Relaxed structures: Fm-3m NaF(100) on P21/m Zn3Mo2O9(10-2)

10 cells of NaF(100) on 1 of Zn3Mo2O9(10-2), with [01-3] along [010]; the film is strained by −1.4% and −4.1% in the plane and +1.1% along its normal. The learned potential PET-MAD placed the film on the substrate, for up to three pairs of terminations. DFT then relaxed up to 6 Å on each side of the interface, with the rest of the substrate held and the rest of the film rigid, and the same atoms of each slab alone.

The interface (80 F, 20 Mo, 80 Na, 90 O and 30 Zn atoms), relaxed in r2SCAN+rVV10:
300
Lattice="7.0909 0 0 0 13.7823 0 0 0 51.84" pbc="T T F"
O 1.777 5.531 6.654
O 0.218 9.21 6.701
O 3.32 9.203 6.705
Zn 5.314 9.259 7.138
Mo 1.769 9.637 7.499
O 1.773 11.38 7.708
Mo 1.773 4.695 8.118
O 5.312 10.93 8.086
O 0.215 3.723 8.227
O 3.33 3.72 8.235
O 5.321 7.656 8.226
O 1.771 0.929 8.338
Zn 5.32 3.902 8.69
Zn 0.089 1.559 8.816
Zn 3.451 1.567 8.817
Zn 1.773 12.884 8.921
O 5.318 2.025 9.149
O 1.767 8.939 9.117
O 3.891 13.198 9.136
O 6.745 13.189 9.133
Mo 5.315 12.167 9.336
O 1.77 5.912 9.391
O 5.317 5.36 9.907
Mo 5.319 7.129 9.894
Zn 1.772 7.539 10.459
O 3.887 7.732 10.742
O 6.75 7.731 10.745
O 1.774 11.95 10.687
O 0.32 1.89 10.901
O 3.226 1.894 10.902
O 5.315 11.388 10.914
Zn 5.317 2.002 11.129
Mo 1.772 2.423 11.777
O 1.769 4.172 11.83
O 5.318 3.554 12.305
Mo 1.773 11.228 12.278
O 5.318 0.515 12.362
O 1.773 7.424 12.432
O 0.341 10.195 12.499
O 3.205 10.195 12.499
Zn 5.318 10.486 12.637
Zn 0 8.042 12.882
Zn 3.545 8.042 12.882
Zn 1.773 5.599 13.126
O 3.886 5.89 13.265
O 6.75 5.89 13.265
O 5.318 8.661 13.332
O 1.773 1.787 13.402
Mo 5.318 4.857 13.486
O 1.773 12.531 13.459
O 5.318 11.921 13.961
Mo 5.318 13.684 14.009
Zn 1.773 0.28 14.643
O 1.773 4.674 14.833
O 3.886 0.472 14.896
O 6.751 0.472 14.896
O 0.34 8.337 15.024
O 3.205 8.337 15.024
O 5.318 4.136 15.087
Zn 5.318 8.53 15.277
Mo 1.773 8.908 15.911
O 1.773 10.671 15.959
Mo 1.773 3.953 16.434
O 5.318 7.023 16.518
O 5.318 10.061 16.461
O 1.773 0.149 16.588
O 0.341 2.92 16.655
O 3.205 2.92 16.655
Zn 5.318 3.211 16.794
Zn 0 0.767 17.038
Zn 3.545 0.767 17.038
Zn 1.773 12.107 17.283
O 3.886 12.397 17.421
O 6.75 12.397 17.421
O 5.318 1.386 17.488
O 1.773 5.256 17.615
O 1.773 8.295 17.558
Mo 5.318 11.364 17.642
O 5.318 4.646 18.117
Mo 5.318 6.409 18.165
Zn 1.773 6.787 18.799
O 1.773 11.181 18.989
O 3.886 6.98 19.052
O 6.751 6.98 19.052
O 0.34 1.062 19.18
O 3.205 1.062 19.18
O 5.318 10.643 19.244
Zn 5.318 1.255 19.433
Mo 1.773 1.633 20.067
O 1.773 3.396 20.115
O 5.318 2.786 20.617
Mo 1.773 10.46 20.59
O 1.773 6.656 20.744
O 5.318 13.53 20.675
O 0.341 9.427 20.811
O 3.205 9.427 20.811
Zn 5.318 9.718 20.95
Zn 0 7.275 21.194
Zn 3.545 7.275 21.194
Zn 1.773 4.832 21.439
O 3.886 5.122 21.577
O 6.75 5.122 21.577
O 5.318 7.894 21.644
O 1.773 1.02 21.714
O 1.76 11.792 21.739
Mo 5.321 4.084 21.809
O 5.375 11.169 22.221
Mo 5.326 12.908 22.307
Zn 1.761 13.308 22.96
O 1.735 3.906 23.169
O 3.862 13.38 23.212
O 6.755 13.47 23.216
O 0.378 7.678 23.316
O 5.328 3.292 23.372
O 3.219 7.595 23.375
Zn 5.335 7.736 23.589
O 1.816 10.076 24.054
Mo 1.798 8.308 24.159
O 5.275 9.505 24.416
O 5.48 6.027 24.488
Mo 1.802 3.169 24.762
O 3.195 2.08 24.885
O 1.754 13.265 24.96
O 0.36 2.171 25.069
Zn 5.316 2.365 25.118
Zn 6.985 13.746 25.307
Zn 3.595 13.759 25.282
Zn 1.742 11.39 25.458
O 5.286 0.559 25.813
Mo 5.3 10.521 25.85
O 6.827 11.553 25.848
O 1.744 7.91 25.868
O 1.974 4.437 25.976
O 3.715 11.443 25.966
Mo 5.408 5.604 26.208
O 5.258 3.842 26.36
Zn 1.905 6.202 26.814
O 3.97 6.445 26.793
O 6.933 6.141 26.914
O 5.412 9.372 27.084
F 2.303 13.327 28.74
Na 4.473 0.232 28.754
Na 5.829 2.991 28.753
F 2.144 6.397 28.763
F 6.587 0.928 28.902
Na 1.588 1.622 28.948
F 3.709 2.27 28.937
F 0.883 10.599 28.949
Na 3.027 11.259 28.936
F 5.148 11.923 28.893
Na 0.163 12.633 28.893
F 0.868 3.707 29.004
Na 3.005 4.302 28.96
F 5.073 5.083 28.957
Na 4.452 7.227 28.966
Na 1.512 8.546 29.025
Na 0.044 5.73 29.185
F 3.605 9.188 29.183
Na 5.831 9.861 29.207
F 6.559 7.815 29.284
F 4.412 0.232 31.225
Na 6.529 0.933 31.221
Na 3.715 2.295 31.245
F 0.171 12.646 31.238
Na 2.297 13.335 31.22
F 1.582 1.604 31.262
F 5.822 3.001 31.259
Na 0.851 3.655 31.303
F 2.972 4.378 31.262
Na 5.098 5.049 31.315
F 4.374 7.11 31.33
Na 0.887 10.578 31.305
F 3.003 11.283 31.292
Na 5.127 11.971 31.277
F 0.152 5.732 31.397
Na 2.264 6.438 31.359
F 1.562 8.492 31.36
Na 3.687 9.201 31.386
F 5.832 9.906 31.416
Na 6.515 7.814 31.452
Na 4.408 0.241 33.587
F 6.534 0.926 33.587
Na 1.571 1.605 33.598
F 3.697 2.304 33.593
Na 5.823 2.986 33.601
F 0.861 3.67 33.622
Na 2.982 4.361 33.617
F 5.105 5.054 33.625
F 2.274 6.432 33.641
Na 4.397 7.122 33.648
F 0.874 10.58 33.626
Na 2.998 11.275 33.618
F 5.123 11.966 33.617
Na 0.161 12.647 33.591
F 2.285 13.333 33.594
Na 0.146 5.734 33.663
F 6.527 7.813 33.681
Na 1.568 8.509 33.653
F 3.698 9.197 33.654
Na 5.831 9.901 33.666
F 4.407 0.237 35.94
Na 6.535 0.926 35.94
F 1.571 1.615 35.94
Na 3.698 2.304 35.94
F 5.825 2.993 35.94
Na 0.862 3.682 35.94
F 2.989 4.371 35.94
Na 5.116 5.06 35.94
F 0.153 5.75 35.94
Na 2.28 6.439 35.94
F 4.407 7.128 35.94
Na 6.535 7.817 35.94
F 1.571 8.506 35.94
Na 3.698 9.195 35.94
F 5.825 9.884 35.94
Na 0.862 10.573 35.94
F 2.989 11.263 35.94
Na 5.116 11.952 35.94
F 0.153 12.641 35.94
Na 2.28 13.33 35.94
Na 4.407 0.237 38.239
F 6.535 0.926 38.239
Na 1.571 1.615 38.239
F 3.698 2.304 38.239
Na 5.825 2.993 38.239
F 0.862 3.682 38.239
Na 2.989 4.371 38.239
F 5.116 5.06 38.239
Na 0.153 5.75 38.239
F 2.28 6.439 38.239
Na 4.407 7.128 38.239
F 6.535 7.817 38.239
Na 1.571 8.506 38.239
F 3.698 9.195 38.239
Na 5.825 9.884 38.239
F 0.862 10.573 38.239
Na 2.989 11.263 38.239
F 5.116 11.952 38.239
Na 0.153 12.641 38.239
F 2.28 13.33 38.239
F 4.407 0.237 40.538
Na 6.535 0.926 40.538
F 1.571 1.615 40.538
Na 3.698 2.304 40.538
F 5.825 2.993 40.538
Na 0.862 3.682 40.538
F 2.989 4.371 40.538
Na 5.116 5.06 40.538
F 0.153 5.75 40.538
Na 2.28 6.439 40.538
F 4.407 7.128 40.538
Na 6.535 7.817 40.538
F 1.571 8.506 40.538
Na 3.698 9.195 40.538
F 5.825 9.884 40.538
Na 0.862 10.573 40.538
F 2.989 11.263 40.538
Na 5.116 11.952 40.538
F 0.153 12.641 40.538
Na 2.28 13.33 40.538
F 6.541 0.93 42.845
F 3.705 2.308 42.845
F 0.869 3.687 42.845
F 5.123 5.065 42.845
F 2.287 6.443 42.845
F 6.541 7.821 42.845
F 3.705 9.199 42.845
F 0.869 10.578 42.845
F 5.123 11.956 42.845
F 2.287 13.334 42.845
Na 4.413 0.24 42.854
Na 1.577 1.618 42.854
Na 5.831 2.997 42.854
Na 2.995 4.375 42.854
Na 0.159 5.753 42.854
Na 4.413 7.131 42.854
Na 1.577 8.51 42.854
Na 5.831 9.888 42.854
Na 2.995 11.266 42.854
Na 0.159 12.644 42.854
Na 6.534 0.923 45.148
Na 3.698 2.302 45.148
Na 0.862 3.68 45.148
Na 5.116 5.058 45.148
Na 2.28 6.436 45.148
Na 6.534 7.815 45.148
Na 3.698 9.193 45.148
Na 0.862 10.571 45.148
Na 5.116 11.949 45.148
Na 2.28 13.328 45.148
F 4.408 0.235 45.188
F 1.571 1.613 45.188
F 5.826 2.992 45.188
F 2.989 4.37 45.188
F 0.153 5.748 45.188
F 4.408 7.126 45.188
F 1.571 8.505 45.188
F 5.826 9.883 45.188
F 2.989 11.261 45.188
F 0.153 12.639 45.188

The strained slab of Fm-3m NaF(100) alone (80 F and 80 Na atoms), relaxed in r2SCAN+rVV10:
160
Lattice="7.0909 0 0 0 13.7823 0 0 0 30.24" pbc="T T F"
Na 4.407 0.232 7.048
F 6.535 0.921 7.032
Na 1.57 1.611 7.048
F 3.698 2.3 7.029
Na 5.825 2.988 7.047
F 0.862 3.678 7.033
Na 2.989 4.367 7.048
F 5.117 5.056 7.032
Na 0.153 5.746 7.05
F 2.28 6.435 7.033
Na 4.407 7.124 7.049
F 6.535 7.813 7.032
Na 1.571 8.502 7.047
F 3.698 9.191 7.032
Na 5.825 9.881 7.046
F 0.862 10.569 7.032
F 5.117 11.948 7.033
Na 0.154 12.636 7.048
F 2.28 13.326 7.034
Na 2.989 11.258 7.053
Na 3.699 2.301 9.348
F 4.408 0.234 9.356
Na 6.536 0.922 9.352
F 1.572 1.612 9.356
F 5.826 2.99 9.355
Na 0.863 3.679 9.351
F 2.99 4.368 9.355
Na 5.117 5.057 9.353
F 0.153 5.747 9.357
Na 2.281 6.435 9.352
F 4.408 7.125 9.357
Na 6.535 7.814 9.352
F 1.571 8.502 9.356
Na 3.698 9.192 9.353
F 5.825 9.881 9.357
Na 0.862 10.569 9.354
F 2.99 11.259 9.358
Na 5.118 11.95 9.353
F 0.154 12.637 9.358
Na 2.28 13.326 9.355
Na 4.408 0.235 11.668
F 6.536 0.923 11.668
Na 1.572 1.612 11.669
F 3.699 2.302 11.668
Na 5.826 2.99 11.667
F 0.863 3.679 11.668
Na 2.99 4.369 11.669
F 5.118 5.058 11.668
Na 0.155 5.746 11.669
F 2.281 6.435 11.668
Na 4.408 7.125 11.669
F 6.536 7.814 11.669
Na 1.571 8.502 11.668
F 3.699 9.192 11.669
Na 5.825 9.881 11.669
F 0.862 10.57 11.669
Na 2.989 11.259 11.67
F 5.117 11.949 11.669
Na 0.153 12.637 11.67
F 2.281 13.327 11.669
F 4.409 0.234 13.98
Na 6.536 0.923 13.98
F 1.573 1.613 13.98
Na 3.7 2.302 13.98
F 5.827 2.991 13.98
Na 0.863 3.68 13.98
F 2.991 4.369 13.98
Na 5.118 5.058 13.98
F 0.154 5.747 13.98
Na 2.282 6.436 13.98
F 4.409 7.126 13.98
Na 6.536 7.815 13.98
F 1.573 8.504 13.98
Na 3.7 9.193 13.98
F 5.827 9.882 13.98
Na 0.863 10.571 13.98
F 2.991 11.26 13.98
Na 5.118 11.949 13.98
F 0.154 12.638 13.98
Na 2.282 13.328 13.98
Na 4.409 0.234 16.279
F 6.536 0.923 16.279
Na 1.573 1.613 16.279
F 3.7 2.302 16.279
Na 5.827 2.991 16.279
F 0.863 3.68 16.279
Na 2.991 4.369 16.279
F 5.118 5.058 16.279
Na 0.154 5.747 16.279
F 2.282 6.436 16.279
Na 4.409 7.126 16.279
F 6.536 7.815 16.279
Na 1.573 8.504 16.279
F 3.7 9.193 16.279
Na 5.827 9.882 16.279
F 0.863 10.571 16.279
Na 2.991 11.26 16.279
F 5.118 11.949 16.279
Na 0.154 12.638 16.279
F 2.282 13.328 16.279
F 4.409 0.234 18.578
Na 6.536 0.923 18.578
F 1.573 1.613 18.578
Na 3.7 2.302 18.578
F 5.827 2.991 18.578
Na 0.863 3.68 18.578
F 2.991 4.369 18.578
Na 5.118 5.058 18.578
F 0.154 5.747 18.578
Na 2.282 6.436 18.578
F 4.409 7.126 18.578
Na 6.536 7.815 18.578
F 1.573 8.504 18.578
Na 3.7 9.193 18.578
F 5.827 9.882 18.578
Na 0.863 10.571 18.578
F 2.991 11.26 18.578
Na 5.118 11.949 18.578
F 0.154 12.638 18.578
Na 2.282 13.328 18.578
Na 4.415 0.238 20.894
F 6.543 0.928 20.886
Na 1.578 1.616 20.894
F 3.707 2.306 20.886
Na 5.833 2.994 20.894
F 0.87 3.684 20.886
Na 2.996 4.373 20.894
F 5.125 5.062 20.886
Na 0.16 5.751 20.894
F 2.288 6.441 20.886
Na 4.415 7.129 20.894
F 6.543 7.819 20.886
Na 1.578 8.507 20.894
F 3.707 9.197 20.886
Na 5.833 9.885 20.894
F 0.87 10.575 20.886
Na 2.996 11.264 20.894
F 5.125 11.954 20.886
Na 0.16 12.642 20.894
F 2.288 13.332 20.886
F 4.409 0.233 23.229
Na 6.536 0.921 23.188
F 1.573 1.611 23.229
Na 3.7 2.299 23.188
F 5.827 2.989 23.229
Na 0.863 3.678 23.188
F 2.991 4.368 23.229
Na 5.118 5.056 23.188
F 0.155 5.746 23.229
Na 2.281 6.434 23.188
F 4.409 7.124 23.229
Na 6.536 7.812 23.188
F 1.573 8.502 23.229
Na 3.7 9.191 23.188
F 5.827 9.881 23.229
Na 0.863 10.569 23.188
F 2.991 11.259 23.229
Na 5.118 11.947 23.188
F 0.155 12.637 23.229
Na 2.281 13.325 23.188
